Relaxed structures from a DFT study of Cu at the coincidence interface of Ru(0001) with TiN(001)

They can include metastable forms and reference structures, such as a clean host or a free molecule. Learned potentials proposed many of the starting structures, and made any amorphous part.

A slab (CuN44Ru96Ti44), relaxed in r2SCAN with the first 38 atoms held:
185
Lattice="-2.7043 9.368 0 -10.8172 0 0 0 0 32.19" pbc="T T F"
N -4.201 0.799 12.841
Ti -6.295 1.341 12.812
Ti -3.885 2.95 12.849
N -5.932 3.42 12.803
Ti -7.97 3.885 12.824
Ti -5.561 5.494 12.841
N -7.658 6.037 12.838
N -5.207 7.596 12.832
Ti -7.274 8.098 12.827
N -9.36 8.602 12.834
Ti -2.168 0.465 12.855
N -8.354 1.766 12.853
N -1.807 2.53 12.89
N -10.05 4.297 12.887
Ti -1.456 4.745 12.945
N -3.506 5.061 12.86
Ti -9.691 6.379 12.852
N -11.797 6.827 12.91
Ti -3.165 7.312 12.892
Ti -11.395 8.887 12.901
N -2.778 9.357 12.914
Ti -10.409 2.086 12.95
Ru -7.976 2.171 14.945
Ru -5.228 7.061 14.946
Ru -3.906 0.036 14.987
Ru -2.406 2.287 15.001
Ru -9.383 4.516 14.982
Ru -3.836 4.66 14.959
Ru -7.951 6.779 14.987
Ru -9.302 9.159 14.955
Ru -5.298 2.245 15.125
Ru -6.622 4.506 15.125
Ru -3.728 9.281 15.093
Ru -10.725 6.883 15.151
Ru -2.468 6.917 15.277
Ru -12.013 9.252 15.31
Ru -10.657 2.24 15.373
Ru -11.979 4.565 15.367
N -2.115 0.434 6.516
N -6.299 1.29 6.502
N -10.48 2.142 6.518
N -3.836 2.989 6.509
N -8.022 3.845 6.506
N -1.379 4.692 6.519
N -5.559 5.545 6.503
N -9.744 6.399 6.513
N -3.098 7.245 6.519
N -7.282 8.102 6.501
N -11.465 8.956 6.518
Ti -0.028 0.012 6.684
Ti -4.201 0.86 6.661
Ti -8.397 1.716 6.673
Ti -1.743 2.567 6.682
Ti -5.93 3.415 6.654
Ti -10.116 4.267 6.68
Ti -3.462 5.118 6.675
Ti -7.658 5.971 6.66
Ti -11.83 6.823 6.683
Ti -5.185 7.672 6.668
Ti -9.378 8.53 6.667
N -4.208 0.861 8.631
Ti -6.301 1.29 8.648
N -8.392 1.713 8.649
N -5.929 3.417 8.622
Ti -5.556 5.543 8.648
N -7.65 5.972 8.63
N -5.189 7.675 8.641
Ti -7.281 8.099 8.647
N -9.373 8.526 8.639
N -0.027 0.012 8.661
Ti -2.118 0.436 8.665
Ti -10.481 2.137 8.674
N -1.746 2.568 8.663
Ti -3.837 2.987 8.655
Ti -8.022 3.848 8.653
N -10.112 4.267 8.662
Ti -1.378 4.697 8.676
N -3.466 5.121 8.652
Ti -9.741 6.398 8.662
N -11.831 6.823 8.659
Ti -3.099 7.254 8.673
Ti -11.465 8.948 8.671
Ti -4.198 0.841 10.709
Ti -8.397 1.725 10.735
Ti -5.926 3.421 10.7
Ti -3.467 5.105 10.739
Ti -7.655 5.995 10.707
Ti -5.185 7.648 10.725
Ti -9.378 8.551 10.721
Ti -0.029 0.018 10.756
N -2.116 0.431 10.781
N -6.299 1.293 10.754
N -10.481 2.142 10.817
Ti -1.742 2.575 10.769
N -3.837 2.98 10.77
N -8.021 3.852 10.761
Ti -10.118 4.257 10.772
N -1.377 4.691 10.818
N -5.56 5.54 10.761
N -9.742 6.402 10.78
Ti -11.83 6.813 10.754
N -3.097 7.245 10.8
N -7.282 8.102 10.755
N -11.467 8.955 10.802
Ru -6.584 7.726 17.115
Ru -7.893 0.668 17.225
Ru -5.226 0.674 17.15
Ru -2.515 0.671 17.174
Ru -6.586 2.997 17.207
Ru -3.876 3.025 17.189
Ru -7.925 5.328 17.176
Ru -5.229 5.385 17.167
Ru -9.263 7.673 17.159
Ru -3.892 7.699 17.212
Ru -9.245 3.029 17.275
Ru -10.596 5.374 17.299
Ru -2.55 5.353 17.304
Ru -11.975 7.711 17.339
Ru -10.642 0.678 17.355
Ru -1.2 3.008 17.352
Ru -5.224 2.23 19.332
Ru -6.571 4.578 19.334
Ru -3.901 4.571 19.34
Ru -7.918 6.918 19.321
Ru -5.244 6.922 19.323
Ru -9.266 9.249 19.331
Ru -6.582 9.258 19.317
Ru -10.622 2.25 19.403
Ru -7.921 2.227 19.356
Ru -2.552 2.221 19.355
Ru -11.983 4.589 19.391
Ru -9.269 4.577 19.37
Ru -10.616 6.924 19.377
Ru -2.536 6.925 19.381
Ru -11.971 9.273 19.397
Ru -3.897 9.255 19.363
Ru -10.638 0.672 21.52
Ru -7.919 0.672 21.512
Ru -5.223 0.673 21.476
Ru -2.528 0.676 21.504
Ru -9.275 3.016 21.533
Ru -6.572 3.017 21.486
Ru -3.878 3.02 21.505
Ru -1.178 3.013 21.511
Ru -10.628 5.359 21.52
Ru -7.921 5.362 21.489
Ru -5.229 5.364 21.494
Ru -2.531 5.357 21.501
Ru -11.983 7.696 21.517
Ru -9.27 7.701 21.491
Ru -6.579 7.704 21.48
Ru -3.882 7.701 21.499
Ru -7.916 2.233 23.634
Ru -5.228 2.231 23.644
Ru -2.533 2.234 23.638
Ru -11.99 4.584 23.642
Ru -9.273 4.586 23.637
Ru -6.577 4.577 23.643
Ru -3.88 4.578 23.639
Ru -7.927 6.923 23.641
Ru -5.232 6.918 23.638
Ru -2.527 6.92 23.646
Ru -11.979 9.256 23.641
Ru -9.276 9.259 23.647
Ru -6.583 9.259 23.643
Ru -3.884 9.257 23.639
Ru -10.634 2.237 23.66
Ru -10.628 6.92 23.652
Ru -10.632 0.633 25.692
Ru -7.925 0.67 25.692
Ru -5.222 0.673 25.69
Ru -2.528 0.673 25.693
Ru -9.25 3.034 25.697
Ru -6.579 3.016 25.686
Ru -3.873 3.016 25.687
Ru -1.199 3.031 25.692
Ru -10.634 5.355 25.693
Ru -7.926 5.355 25.686
Ru -5.231 5.354 25.686
Ru -2.518 5.353 25.681
Ru -11.99 7.701 25.686
Ru -9.274 7.697 25.691
Ru -6.575 7.697 25.689
Ru -3.877 7.708 25.684
Cu -10.638 2.232 27.619

A slab (CuN44Ru96Ti44), relaxed in r2SCAN with the first 38 atoms held:
185
Lattice="-2.7043 9.368 0 -10.8172 0 0 0 0 32.19" pbc="T T F"
N -4.201 0.799 12.841
Ti -6.295 1.341 12.812
Ti -3.885 2.95 12.849
N -5.932 3.42 12.803
Ti -7.97 3.885 12.824
Ti -5.561 5.494 12.841
N -7.658 6.037 12.838
N -5.207 7.596 12.832
Ti -7.274 8.098 12.827
N -9.36 8.602 12.834
Ti -2.168 0.465 12.855
N -8.354 1.766 12.853
N -1.807 2.53 12.89
N -10.05 4.297 12.887
Ti -1.456 4.745 12.945
N -3.506 5.061 12.86
Ti -9.691 6.379 12.852
N -11.797 6.827 12.91
Ti -3.165 7.312 12.892
Ti -11.395 8.887 12.901
N -2.778 9.357 12.914
Ti -10.409 2.086 12.95
Ru -7.976 2.171 14.945
Ru -5.228 7.061 14.946
Ru -3.906 0.036 14.987
Ru -2.406 2.287 15.001
Ru -9.383 4.516 14.982
Ru -3.836 4.66 14.959
Ru -7.951 6.779 14.987
Ru -9.302 9.159 14.955
Ru -5.298 2.245 15.125
Ru -6.622 4.506 15.125
Ru -3.728 9.281 15.093
Ru -10.725 6.883 15.151
Ru -2.468 6.917 15.277
Ru -12.013 9.252 15.31
Ru -10.657 2.24 15.373
Ru -11.979 4.565 15.367
Cu -6.505 1.788 4.687
N -2.11 0.429 6.52
N -6.267 1.201 6.523
N -10.483 2.144 6.515
N -3.821 2.996 6.525
N -8.043 3.875 6.545
N -1.382 4.695 6.526
N -5.561 5.548 6.498
N -9.748 6.398 6.52
N -3.097 7.244 6.525
N -7.278 8.094 6.51
N -11.472 8.948 6.527
Ti -8.454 1.729 6.622
Ti -5.928 3.508 6.587
Ti -4.17 0.841 6.652
Ti -1.732 2.581 6.684
Ti -10.113 4.285 6.684
Ti -3.444 5.117 6.674
Ti -7.671 5.974 6.666
Ti -11.837 6.824 6.687
Ti -5.188 7.646 6.672
Ti -9.374 8.499 6.665
Ti -2.747 9.365 6.681
N -4.207 0.861 8.629
Ti -6.306 1.311 8.619
N -8.393 1.715 8.63
Ti -3.854 2.981 8.649
N -5.931 3.419 8.6
N -7.652 5.972 8.635
N -5.189 7.673 8.643
N -9.373 8.527 8.643
N -0.028 0.012 8.66
Ti -2.116 0.443 8.664
Ti -10.473 2.13 8.674
N -1.747 2.569 8.665
Ti -8.014 3.835 8.653
N -10.112 4.266 8.666
Ti -1.381 4.694 8.683
N -3.465 5.121 8.652
Ti -5.555 5.529 8.656
Ti -9.748 6.399 8.671
N -11.833 6.824 8.663
Ti -3.098 7.259 8.678
Ti -7.28 8.108 8.654
Ti -11.461 8.961 8.668
Ti -4.198 0.842 10.709
N -6.298 1.291 10.74
Ti -8.399 1.723 10.738
Ti -5.923 3.427 10.706
Ti -3.464 5.105 10.741
Ti -7.656 5.998 10.709
Ti -5.188 7.642 10.723
Ti -9.378 8.548 10.725
Ti -0.034 0.016 10.757
N -2.117 0.43 10.78
N -10.48 2.142 10.817
Ti -1.74 2.576 10.768
N -3.838 2.981 10.769
N -8.021 3.852 10.761
Ti -10.119 4.259 10.774
N -1.377 4.692 10.821
N -5.56 5.538 10.763
N -9.742 6.403 10.783
Ti -11.829 6.816 10.755
N -3.097 7.244 10.803
N -7.283 8.102 10.758
N -11.468 8.956 10.802
Ru -6.584 7.726 17.115
Ru -7.893 0.667 17.226
Ru -5.226 0.674 17.151
Ru -2.515 0.67 17.174
Ru -6.586 2.996 17.206
Ru -3.875 3.024 17.189
Ru -7.927 5.328 17.176
Ru -5.229 5.384 17.167
Ru -9.262 7.672 17.159
Ru -3.892 7.698 17.212
Ru -9.245 3.029 17.276
Ru -10.596 5.373 17.3
Ru -2.55 5.353 17.303
Ru -11.974 7.711 17.338
Ru -10.642 0.678 17.355
Ru -1.2 3.007 17.352
Ru -5.224 2.23 19.334
Ru -6.57 4.577 19.334
Ru -3.901 4.57 19.341
Ru -7.918 6.917 19.322
Ru -5.244 6.921 19.325
Ru -9.266 9.249 19.332
Ru -6.582 9.257 19.318
Ru -10.622 2.25 19.401
Ru -7.92 2.226 19.357
Ru -2.553 2.22 19.355
Ru -11.984 4.59 19.391
Ru -9.269 4.577 19.371
Ru -10.617 6.923 19.379
Ru -2.536 6.924 19.381
Ru -11.969 9.271 19.397
Ru -3.898 9.253 19.364
Ru -10.638 0.67 21.511
Ru -7.919 0.672 21.513
Ru -5.222 0.673 21.478
Ru -2.527 0.675 21.505
Ru -9.275 3.015 21.526
Ru -6.572 3.016 21.485
Ru -3.878 3.019 21.505
Ru -1.178 3.013 21.503
Ru -10.629 5.357 21.522
Ru -7.921 5.36 21.488
Ru -5.228 5.362 21.496
Ru -2.53 5.357 21.501
Ru -11.984 7.697 21.518
Ru -9.27 7.7 21.493
Ru -6.579 7.701 21.482
Ru -3.881 7.701 21.499
Ru -10.635 2.235 23.65
Ru -7.922 2.235 23.64
Ru -5.227 2.23 23.643
Ru -2.526 2.234 23.644
Ru -11.988 4.576 23.65
Ru -9.275 4.578 23.644
Ru -6.577 4.576 23.644
Ru -3.878 4.576 23.64
Ru -10.628 6.92 23.646
Ru -7.927 6.918 23.639
Ru -5.229 6.917 23.638
Ru -2.526 6.918 23.648
Ru -11.984 9.262 23.647
Ru -9.276 9.259 23.639
Ru -6.581 9.257 23.637
Ru -3.878 9.26 23.645
Ru -10.631 0.668 25.685
Ru -7.926 0.67 25.688
Ru -5.221 0.671 25.686
Ru -2.527 0.673 25.687
Ru -9.281 3.014 25.69
Ru -6.573 3.013 25.686
Ru -3.878 3.013 25.688
Ru -1.167 3.011 25.686
Ru -10.635 5.357 25.689
Ru -7.924 5.355 25.687
Ru -5.229 5.354 25.688
Ru -2.519 5.357 25.685
Ru -11.985 7.695 25.686
Ru -9.277 7.696 25.687
Ru -6.576 7.696 25.686
Ru -3.876 7.701 25.685

A slab (CuN44Ru96Ti44), relaxed in r2SCAN with the first 38 atoms held:
185
Lattice="-2.7043 9.368 0 -10.8172 0 0 0 0 32.19" pbc="T T F"
N -4.201 0.799 12.841
Ti -6.295 1.341 12.812
Ti -3.885 2.95 12.849
N -5.932 3.42 12.803
Ti -7.97 3.885 12.824
Ti -5.561 5.494 12.841
N -7.658 6.037 12.838
N -5.207 7.596 12.832
Ti -7.274 8.098 12.827
N -9.36 8.602 12.834
Ti -2.168 0.465 12.855
N -8.354 1.766 12.853
N -1.807 2.53 12.89
N -10.05 4.297 12.887
Ti -1.456 4.745 12.945
N -3.506 5.061 12.86
Ti -9.691 6.379 12.852
N -11.797 6.827 12.91
Ti -3.165 7.312 12.892
Ti -11.395 8.887 12.901
N -2.778 9.357 12.914
Ti -10.409 2.086 12.95
Ru -7.976 2.171 14.945
Ru -5.228 7.061 14.946
Ru -3.906 0.036 14.987
Ru -2.406 2.287 15.001
Ru -9.383 4.516 14.982
Ru -3.836 4.66 14.959
Ru -7.951 6.779 14.987
Ru -9.302 9.159 14.955
Ru -5.298 2.245 15.125
Ru -6.622 4.506 15.125
Ru -3.728 9.281 15.093
Ru -10.725 6.883 15.151
Ru -2.468 6.917 15.277
Ru -12.013 9.252 15.31
Ru -10.657 2.24 15.373
Ru -11.979 4.565 15.367
Cu -4.559 9.322 4.697
N -2.156 0.518 6.54
N -6.304 1.295 6.506
N -10.473 2.15 6.527
N -3.84 2.996 6.52
N -8.024 3.846 6.511
N -1.374 4.693 6.526
N -5.555 5.542 6.497
N -9.74 6.396 6.521
N -7.295 8.096 6.514
N -11.462 8.951 6.514
N -3.078 7.212 6.561
Ti -5.182 7.585 6.601
Ti -13.489 9.364 6.624
Ti -4.233 0.879 6.653
Ti -8.382 1.734 6.67
Ti -1.746 2.597 6.68
Ti -5.925 3.439 6.659
Ti -10.109 4.264 6.685
Ti -3.45 5.116 6.682
Ti -7.675 5.973 6.659
Ti -11.831 6.803 6.687
Ti -9.389 8.518 6.669
N -0.026 0.01 8.64
Ti -2.109 0.417 8.633
N -4.209 0.862 8.63
Ti -6.305 1.284 8.649
N -8.391 1.714 8.648
N -5.929 3.418 8.624
N -7.65 5.972 8.631
N -5.187 7.672 8.62
Ti -7.262 8.105 8.64
N -9.373 8.524 8.641
Ti -10.485 2.121 8.671
N -1.746 2.566 8.665
Ti -3.837 2.978 8.663
Ti -8.023 3.844 8.658
N -10.11 4.266 8.666
Ti -1.371 4.696 8.685
N -3.464 5.12 8.657
Ti -5.557 5.555 8.655
Ti -9.737 6.402 8.669
N -11.83 6.823 8.662
Ti -3.106 7.27 8.673
Ti -11.473 8.954 8.672
Ti -4.199 0.839 10.71
Ti -8.393 1.727 10.736
Ti -5.922 3.426 10.698
Ti -3.465 5.103 10.742
Ti -7.657 5.995 10.708
Ti -5.187 7.642 10.732
Ti -9.38 8.551 10.72
Ti -0.027 0.021 10.759
N -2.117 0.433 10.769
N -6.297 1.294 10.753
N -10.48 2.141 10.816
Ti -1.742 2.578 10.771
N -3.836 2.98 10.773
N -8.02 3.853 10.763
Ti -10.12 4.252 10.773
N -1.377 4.69 10.822
N -5.559 5.542 10.763
N -9.743 6.401 10.783
Ti -11.83 6.81 10.756
N -3.096 7.244 10.8
N -7.282 8.1 10.754
N -11.468 8.955 10.802
Ru -6.584 7.726 17.114
Ru -7.893 0.668 17.226
Ru -5.226 0.674 17.151
Ru -2.514 0.67 17.175
Ru -6.586 2.996 17.207
Ru -3.875 3.024 17.189
Ru -7.926 5.328 17.175
Ru -5.229 5.384 17.167
Ru -9.262 7.672 17.159
Ru -3.892 7.699 17.212
Ru -9.245 3.029 17.275
Ru -10.595 5.373 17.3
Ru -2.55 5.353 17.303
Ru -11.974 7.711 17.338
Ru -10.641 0.678 17.355
Ru -1.2 3.007 17.352
Ru -5.224 2.23 19.334
Ru -6.57 4.577 19.334
Ru -3.901 4.57 19.341
Ru -7.917 6.917 19.322
Ru -5.243 6.92 19.325
Ru -9.266 9.249 19.332
Ru -6.582 9.257 19.318
Ru -10.621 2.249 19.401
Ru -7.919 2.226 19.357
Ru -2.552 2.22 19.355
Ru -11.983 4.59 19.391
Ru -9.268 4.577 19.371
Ru -10.616 6.923 19.378
Ru -2.535 6.923 19.381
Ru -11.969 9.271 19.397
Ru -3.898 9.253 19.364
Ru -10.638 0.67 21.511
Ru -7.918 0.672 21.513
Ru -5.222 0.672 21.478
Ru -2.526 0.674 21.505
Ru -9.274 3.015 21.526
Ru -6.571 3.016 21.485
Ru -3.877 3.018 21.505
Ru -1.177 3.013 21.503
Ru -10.628 5.357 21.521
Ru -7.92 5.36 21.488
Ru -5.228 5.362 21.497
Ru -2.529 5.356 21.501
Ru -11.983 7.696 21.518
Ru -9.269 7.699 21.493
Ru -6.578 7.701 21.482
Ru -3.881 7.7 21.499
Ru -10.634 2.235 23.65
Ru -7.921 2.234 23.641
Ru -5.226 2.23 23.644
Ru -2.525 2.233 23.644
Ru -11.988 4.575 23.65
Ru -9.274 4.577 23.644
Ru -6.576 4.575 23.644
Ru -3.877 4.575 23.64
Ru -10.627 6.92 23.646
Ru -7.926 6.918 23.639
Ru -5.229 6.917 23.638
Ru -2.525 6.918 23.648
Ru -11.983 9.261 23.647
Ru -9.276 9.259 23.639
Ru -6.58 9.256 23.637
Ru -3.878 9.259 23.645
Ru -10.63 0.667 25.685
Ru -7.925 0.67 25.688
Ru -5.22 0.67 25.686
Ru -2.526 0.672 25.687
Ru -9.28 3.014 25.69
Ru -6.572 3.013 25.686
Ru -3.877 3.012 25.688
Ru -1.166 3.01 25.686
Ru -10.634 5.356 25.689
Ru -7.924 5.355 25.687
Ru -5.228 5.353 25.688
Ru -2.518 5.356 25.685
Ru -11.984 7.694 25.686
Ru -9.276 7.695 25.687
Ru -6.575 7.695 25.686
Ru -3.875 7.7 25.685
